Relaxed surfaces of ScTe (P63/mmc)

Miller indices refer to the conventional cell with roughly a = 4.2 Å, c = 6.9 Å. A slab's termination, or an adsorbate's site, needn't be the most stable one. Unless it was free, the lattice is the bulk crystal's, which may come from another functional.

A (10-10) slab with Te2 beyond the crystal's formula (Sc12Te14), relaxed in r2SCAN+rVV10:
26
Lattice="4.1159 0 0 0 13.8043 0 0 0 27.9696" pbc="T T F"
Te 0 5.187 7.51
Sc 2.058 3.559 8.878
Sc 2.058 6.802 8.891
Te 0 1.728 9.731
Te 0 8.607 9.784
Te 2.058 12.078 10.89
Te 2.058 5.17 11.201
Sc 0 10.432 12.114
Sc 0 13.759 12.069
Sc 0 3.356 12.174
Sc 0 6.959 12.235
Te 2.058 1.665 13.414
Te 2.058 8.693 13.393
Te 0 5.111 14.576
Te 0 12.139 14.556
Sc 2.058 6.845 15.735
Sc 2.058 10.448 15.796
Sc 2.058 0.045 15.901
Sc 2.058 3.372 15.856
Te 0 8.634 16.768
Te 0 1.726 17.079
Te 2.058 5.197 18.186
Te 2.058 12.077 18.238
Sc 0 7.002 19.079
Sc 0 10.246 19.092
Te 2.058 8.617 20.459
